Relaxed crystal structures

K2AuH3 (C2/c), relaxed in r2SCAN:
{"group": "C2/c", "cell": {"a": 10.825, "b": 6.837, "c": 7.439, "beta": 119.85}, "sites": [["K", "8f", 0.1634, 0.1708, 0.1852], ["Au", "4e", 0, 0.5603, 0.25], ["H", "4e", 0, 0.8412, 0.25], ["H", "8f", 0.1658, 0.4927, 0.9344]]}

Rb2AgAuH6 (I4/mmm), relaxed in r2SCAN:
{"group": "I4/mmm", "cell": {"a": 5.945, "c": 9.15}, "sites": [["Rb", "4d", 0, 0.5, 0.25], ["Au", "2a", 0, 0, 0], ["Ag", "2b", 0, 0, 0.5], ["H", "8h", 0.1959, 0.1959, 0], ["H", "4e", 0, 0, 0.3138]]}

KCuH3 (I4/mmm), relaxed in r2SCAN:
{"group": "I4/mmm", "cell": {"a": 5.306, "c": 8.385}, "sites": [["K", "4d", 0, 0.5, 0.25], ["Cu", "2a", 0, 0, 0], ["Cu", "2b", 0, 0, 0.5], ["H", "8h", 0.208, 0.208, 0], ["H", "4e", 0, 0, 0.3141]]}

Na2CuAuH6 (I4/mmm), relaxed in r2SCAN:
{"group": "I4/mmm", "cell": {"a": 5.046, "c": 7.938}, "sites": [["Na", "4d", 0, 0.5, 0.25], ["Cu", "2a", 0, 0, 0], ["Au", "2b", 0, 0, 0.5], ["H", "4e", 0, 0, 0.1987], ["H", "8h", 0.261, 0.261, 0]]}

NaAuH3 (C2/m), relaxed in r2SCAN:
{"group": "C2/m", "cell": {"a": 9.402, "b": 5.344, "c": 5.43, "beta": 122.7}, "sites": [["Na", "4i", 0.2485, 0, 0.7491], ["Au", "2a", 0, 0, 0], ["Au", "2d", 0, 0.5, 0.5], ["H", "4i", 0.211, 0, 0.1816], ["H", "8j", 0.0122, 0.2769, 0.2916]]}

KNaAu2H6 (P4/nmm), relaxed in r2SCAN:
{"group": "P4/nmm", "origin": 2, "cell": {"a": 5.587, "c": 8.28}, "sites": [["Na", "2a", 0.75, 0.25, 0], ["K", "2b", 0.75, 0.25, 0.5], ["Au", "2c", 0.25, 0.25, 0.2217], ["Au", "2c", 0.25, 0.25, 0.7629], ["H", "2c", 0.25, 0.25, 0.964], ["H", "2c", 0.25, 0.25, 0.5626], ["H", "8j", 0.4613, 0.4613, 0.2278]]}

KNaAu2H6 (I-4m2), relaxed in r2SCAN:
{"group": "I-4m2", "cell": {"a": 5.628, "c": 8.206}, "sites": [["K", "2c", 0, 0.5, 0.25], ["Na", "2d", 0, 0.5, 0.75], ["Au", "2a", 0, 0, 0], ["Au", "2b", 0, 0, 0.5], ["H", "8g", 0.2095, 0.2095, 0], ["H", "4e", 0, 0, 0.2974]]}

KNa2Au3H9 (I4/mmm), relaxed in r2SCAN:
{"group": "I4/mmm", "cell": {"a": 5.513, "c": 24.485}, "sites": [["K", "4d", 0, 0.5, 0.25], ["Na", "8g", 0, 0.5, 0.081], ["Au", "2a", 0, 0, 0], ["Au", "2b", 0, 0, 0.5], ["Au", "4e", 0, 0, 0.16], ["Au", "4e", 0, 0, 0.3446], ["H", "4e", 0, 0, 0.0922], ["H", "4e", 0, 0, 0.228], ["H", "4e", 0, 0, 0.4317], ["H", "8h", 0.2154, 0.2154, 0], ["H", "16m", 0.2148, 0.2148, 0.3425]]}

K2Na3Au5H15 (I4/mmm), relaxed in r2SCAN:
{"group": "I4/mmm", "cell": {"a": 5.535, "c": 41.135}, "sites": [["K", "8g", 0, 0.5, 0.1489], ["Na", "8g", 0, 0.5, 0.0482], ["Na", "4d", 0, 0.5, 0.25], ["Au", "2a", 0, 0, 0], ["Au", "2b", 0, 0, 0.5], ["Au", "4e", 0, 0, 0.0953], ["Au", "4e", 0, 0, 0.205], ["Au", "4e", 0, 0, 0.2975], ["Au", "4e", 0, 0, 0.4075], ["H", "4e", 0, 0, 0.055], ["H", "4e", 0, 0, 0.1358], ["H", "4e", 0, 0, 0.257], ["H", "4e", 0, 0, 0.3379], ["H", "4e", 0, 0, 0.4594], ["H", "8h", 0.2142, 0.2142, 0], ["H", "16m", 0.2136, 0.2136, 0.2038], ["H", "16m", 0.2137, 0.2137, 0.4062]]}

K2Na3Au5H15 (C2/m), relaxed in r2SCAN:
{"group": "I2/m", "cell": {"a": 5.543, "b": 5.532, "c": 41.136, "beta": 90.74}, "sites": [["K", "4i", 0.4956, 0, 0.1489], ["K", "4i", 0.5039, 0, 0.351], ["Na", "4i", 0.4949, 0, 0.0482], ["Na", "4i", 0.5093, 0, 0.4518], ["Na", "4i", 0.5025, 0, 0.2499], ["Au", "2a", 0, 0, 0], ["Au", "2c", 0, 0, 0.5], ["Au", "4i", -0.0134, 0, 0.0954], ["Au", "4i", 0.0018, 0, 0.205], ["Au", "4i", -0.0026, 0, 0.2976], ["Au", "4i", 0.0108, 0, 0.4074], ["H", "4i", -0.0245, 0, 0.0551], ["H", "4i", -0.0023, 0, 0.1358], ["H", "4i", -0.0106, 0, 0.2571], ["H", "4i", 0.0049, 0, 0.3379], ["H", "4i", -0.0154, 0, 0.4595], ["H", "8j", 0.2137, 0.2144, 0.0015], ["H", "8j", 0.2152, 0.2139, 0.2044], ["H", "8j", -0.2116, 0.2135, 0.2032], ["H", "8j", 0.2241, 0.2142, 0.4072], ["H", "8j", -0.2027, 0.2134, 0.4052]]}

K2Na3Au5H15 (Fmmm), relaxed in r2SCAN:
{"group": "Fmmm", "cell": {"a": 8.085, "b": 7.816, "c": 40.056}, "sites": [["K", "16j", 0.25, 0.25, 0.1488], ["Na", "16j", 0.25, 0.25, 0.0483], ["Na", "8f", 0.25, 0.25, 0.25], ["Au", "4a", 0, 0, 0], ["Au", "4b", 0, 0, 0.5], ["Au", "8i", 0, 0, 0.0927], ["Au", "8i", 0, 0, 0.2031], ["Au", "8i", 0, 0, 0.2958], ["Au", "8i", 0, 0, 0.4058], ["H", "8i", 0, 0, 0.0419], ["H", "8i", 0, 0, 0.1616], ["H", "8i", 0, 0, 0.2446], ["H", "8i", 0, 0, 0.3642], ["H", "8i", 0, 0, 0.4473], ["H", "8h", 0, 0.2146, 0], ["H", "16m", 0, 0.2144, 0.2037], ["H", "16m", 0, 0.2144, 0.4064], ["H", "8g", 0.2933, 0, 0], ["H", "16n", 0.2058, 0, 0.0942], ["H", "16n", 0.2058, 0, 0.2971]]}

KNaAu2H6 (Cmme), relaxed in r2SCAN:
{"group": "Cmme", "cell": {"a": 8.154, "b": 7.914, "c": 8.091}, "sites": [["Na", "4a", 0.25, 0, 0], ["K", "4b", 0.25, 0, 0.5], ["Au", "4g", 0, 0.25, 0.2323], ["Au", "4g", 0, 0.25, 0.774], ["H", "4g", 0, 0.25, 0.027], ["H", "4g", 0, 0.25, 0.4376], ["H", "8m", 0, 0.4607, 0.2294], ["H", "8n", 0.2039, 0.25, 0.7676]]}

KNaAu2H6 (P4/m), relaxed in r2SCAN:
{"group": "P4/m", "cell": {"a": 5.887, "c": 8.252}, "sites": [["Na", "2g", 0, 0, 0.2045], ["K", "2h", 0.5, 0.5, 0.2272], ["Au", "2e", 0, 0.5, 0], ["Au", "2f", 0, 0.5, 0.5], ["H", "4j", 0.1864, 0.2889, 0], ["H", "8l", -0.1136, 0.34, 0.3613]]}
